Relaxed structures: R-3c NaNO3(10-11) on P3121 GeO2(10-10)

2 cells of NaNO3(10-11) on 2 of GeO2(10-10), with [1-210] along [1-210]; the film is strained by +2.5% and −2.1% in the plane and +0.6% along its normal. The learned potential PET-MAD placed the film on the substrate, for up to three pairs of terminations. DFT then relaxed up to 6 Å on each side of the interface, with the rest of the substrate held and the rest of the film rigid, and the same atoms of each slab alone.

The strained slab of R-3c NaNO3(10-11) alone (18 N, 18 Na and 54 O atoms), relaxed in r2SCAN+rVV10:
90
Lattice="4.9275 0 0 0 11.3015 0 0 0 32" pbc="T T F"
O 0.199 0.732 6.585
Na 2.378 1.637 6.597
O 3.369 3.723 6.818
O 1.355 4.512 6.972
N 2.511 4.434 7.41
N 4.678 0.014 7.505
O 3.443 11.073 7.538
O 0.5 10.857 8.393
O 2.846 5.024 8.471
Na 4.839 3.801 8.639
O 4.252 8.074 8.641
Na 2.317 9.341 8.629
O 1.643 2.231 8.742
O 3.611 1.958 9.603
N 2.365 1.931 9.716
O 1.172 7.664 9.686
N 4.843 7.693 9.661
Na 2.392 5.926 10.629
Na 4.851 0.252 10.687
O 0.571 4.492 10.733
O 4.205 7.333 10.685
O 2.999 10.15 10.731
O 1.837 1.59 10.795
O 3.609 4.207 11.752
N 4.859 4.231 11.778
O 1.129 9.867 11.785
N 2.379 9.886 11.787
O 4.199 1.005 12.82
Na 2.372 2.495 12.83
O 0.545 3.995 12.84
O 1.735 6.656 12.82
Na 4.835 8.146 12.83
O 3.009 9.645 12.84
O 1.159 0.787 13.884
N 4.828 0.788 13.886
N 2.364 6.438 13.886
O 3.622 6.438 13.884
O 3.01 3.234 14.936
Na 4.834 4.733 14.946
O 0.546 8.885 14.936
Na 2.37 10.384 14.946
O 4.197 0.576 14.955
O 1.734 6.226 14.955
O 1.12 3.025 16
N 2.379 3.027 16.003
O 3.584 8.676 16
N 4.843 8.678 16.003
O 4.199 5.478 17.049
O 1.735 11.129 17.049
Na 4.835 1.318 17.06
O 3.009 2.817 17.07
Na 2.372 6.969 17.06
O 0.545 8.468 17.07
O 1.159 5.261 18.114
N 4.828 5.261 18.116
N 2.364 10.912 18.116
O 3.622 10.912 18.114
O 0.546 2.057 19.165
Na 2.37 3.556 19.176
O 4.197 5.049 19.184
O 3.01 7.708 19.165
Na 4.834 9.207 19.176
O 1.734 10.7 19.184
O 3.596 1.837 20.224
N 4.845 1.821 20.219
O 1.146 7.497 20.24
N 2.393 7.47 20.224
O 4.295 10.106 21.212
Na 2.383 0.15 21.323
O 0.537 1.558 21.273
O 1.744 4.375 21.324
O 3.027 7.206 21.269
Na 4.852 5.782 21.37
N 2.38 4.025 22.349
O 3.634 4.047 22.316
N 4.818 9.771 22.293
O 1.135 9.757 22.416
O 4.09 9.473 23.263
Na 4.798 2.386 23.377
O 1.793 3.666 23.374
Na 2.37 7.898 23.362
O 0.388 6.689 23.498
O 2.965 0.875 23.621
N 2.228 0.419 24.52
O 0.996 0.657 24.497
N 0.036 7.237 24.576
O 3.815 7.11 25.011
O 0.873 7.958 25.188
Na 4.854 10.071 25.373
O 2.688 11.011 25.44

The interface (30 Ge, 18 N, 18 Na and 114 O atoms), relaxed in r2SCAN+rVV10:
180
Lattice="4.9275 0 0 0 11.3015 0 0 0 53.76" pbc="T T F"
O 1.282 1.756 6.797
O 1.282 7.407 6.797
O 1.879 4.441 7.201
O 1.879 10.092 7.201
Ge 1.12 0.377 7.678
Ge 1.12 6.028 7.678
Ge 3.36 4.082 7.938
Ge 3.36 9.733 7.938
O 4.401 5.41 8.051
O 4.401 11.06 8.051
O 3.791 2.586 8.631
O 3.791 8.236 8.631
O 1.827 0.457 9.354
O 1.827 6.108 9.354
Ge 2.71 1.862 9.848
Ge 2.71 7.513 9.848
O 1.727 3.269 10.213
O 1.727 8.92 10.213
O 3.753 1.383 11.159
O 3.753 7.033 11.159
O 4.374 4.265 11.516
O 4.374 9.915 11.516
Ge 1.099 3.767 11.764
Ge 1.099 9.418 11.764
Ge 3.564 0 12.214
Ge 3.564 5.651 12.214
O 1.905 5.162 12.448
O 1.905 10.813 12.448
O 1.296 2.372 12.8
O 1.296 8.023 12.8
O 4.19 0.488 13.768
O 4.19 6.139 13.768
Ge 0.264 1.884 14.119
Ge 0.264 7.534 14.119
O 4.19 3.279 14.471
O 4.19 8.93 14.471
O 1.296 1.395 15.439
O 1.296 7.046 15.439
O 1.905 4.255 15.79
O 1.905 9.906 15.79
Ge 3.564 3.767 16.025
Ge 3.564 9.418 16.025
Ge 1.1 0 16.481
Ge 1.1 5.651 16.481
O 4.369 5.162 16.716
O 4.369 10.813 16.716
O 3.76 2.372 17.067
O 3.76 8.023 17.067
O 1.726 0.488 18.035
O 1.726 6.139 18.035
Ge 2.727 1.884 18.387
Ge 2.727 7.534 18.387
O 1.726 3.279 18.738
O 1.726 8.93 18.738
O 3.76 1.395 19.706
O 3.76 7.046 19.706
O 4.369 4.255 20.058
O 4.369 9.906 20.058
Ge 1.1 3.767 20.292
Ge 1.1 9.418 20.292
Ge 3.564 0 20.749
Ge 3.564 5.651 20.749
O 1.905 5.162 20.983
O 1.905 10.813 20.983
O 1.296 2.372 21.335
O 1.296 8.023 21.335
O 4.199 0.515 22.288
O 4.169 6.171 22.3
Ge 0.155 7.626 22.599
Ge 0.266 1.9 22.689
O 4.061 9.049 22.709
O 4.13 3.311 22.868
O 1.727 10.216 23.81
O 1.81 4.521 24.138
O 0.965 7.243 24.083
O 1.06 1.498 24.2
Ge 3.352 9.669 24.165
Ge 3.428 3.89 24.332
O 4.054 11.032 24.977
Ge 0.869 11.12 25.085
O 4.204 5.208 25.174
O 3.263 8.29 25.272
O 3.426 2.533 25.475
Ge 0.96 5.107 25.575
Ge 1.558 7.979 25.568
O 0.909 9.458 26.19
Ge 2.005 2.277 26.42
O 1.422 6.507 26.546
O 1.394 0.661 26.589
O 1.104 3.732 26.697
O 2.926 2.246 28.115
Na 1.647 10.257 28.156
O 4.144 10.259 28.604
O 0.963 2.448 29.076
O 2.977 8.512 29.089
N 4.06 9.126 29.136
N 2.176 2.467 29.179
O 0.128 8.637 29.726
Na 1.742 6.675 29.839
Na 4.414 0.906 30.128
O 2.803 2.646 30.219
O 3.821 5.618 30.174
O 1.623 0 30.257
O 0.736 5.011 31.128
N 4.408 5.112 31.142
N 2.053 10.74 31.291
O 3.285 10.591 31.438
O 0.084 1.826 32.233
Na 1.909 3.321 32.233
O 3.779 4.709 32.154
O 2.488 7.502 32.231
Na 4.454 8.78 32.203
O 1.263 10.357 32.175
O 3.131 1.549 33.279
N 4.383 1.556 33.277
O 0.646 7.127 33.3
N 1.897 7.189 33.285
O 0.075 1.292 34.331
O 1.265 3.953 34.311
Na 4.365 5.444 34.322
O 2.539 6.943 34.331
O 3.729 9.604 34.311
Na 1.902 11.095 34.322
N 1.894 3.736 35.378
O 3.152 3.736 35.376
O 0.689 9.387 35.376
N 4.358 9.387 35.378
O 2.54 0.532 36.427
Na 4.364 2.031 36.437
O 1.264 3.524 36.446
O 0.076 6.183 36.427
Na 1.9 7.682 36.437
O 3.727 9.175 36.446
O 0.65 0.323 37.492
N 1.909 0.325 37.494
O 3.114 5.974 37.492
N 4.373 5.976 37.494
O 3.729 2.776 38.541
O 1.265 8.427 38.541
O 2.539 0.115 38.561
Na 1.902 4.267 38.551
O 0.075 5.766 38.561
Na 4.365 9.917 38.551
O 0.689 2.559 39.605
N 4.358 2.559 39.608
N 1.894 8.21 39.608
O 3.152 8.209 39.605
Na 1.9 0.854 40.667
O 3.727 2.347 40.676
O 2.54 5.005 40.657
Na 4.364 6.505 40.667
O 1.264 7.997 40.676
O 0.076 10.656 40.657
O 0.676 4.795 41.732
N 1.924 4.768 41.715
O 3.126 10.437 41.716
N 4.375 10.42 41.71
O 3.825 7.404 42.703
O 1.274 1.673 42.815
O 2.558 4.504 42.76
Na 1.913 8.749 42.814
O 0.067 10.157 42.765
Na 4.382 3.079 42.861
N 1.91 1.323 43.84
O 3.164 1.345 43.807
N 4.348 7.069 43.784
O 0.665 7.055 43.907
O 3.62 6.771 44.755
O 1.323 0.964 44.866
Na 1.9 5.196 44.853
Na 4.328 10.985 44.868
O 4.845 3.987 44.989
O 2.496 9.474 45.112
N 1.758 9.018 46.012
O 0.526 9.256 45.988
N 4.494 4.535 46.068
O 3.345 4.408 46.502
O 0.403 5.256 46.679
Na 4.384 7.369 46.864
O 2.218 8.309 46.931
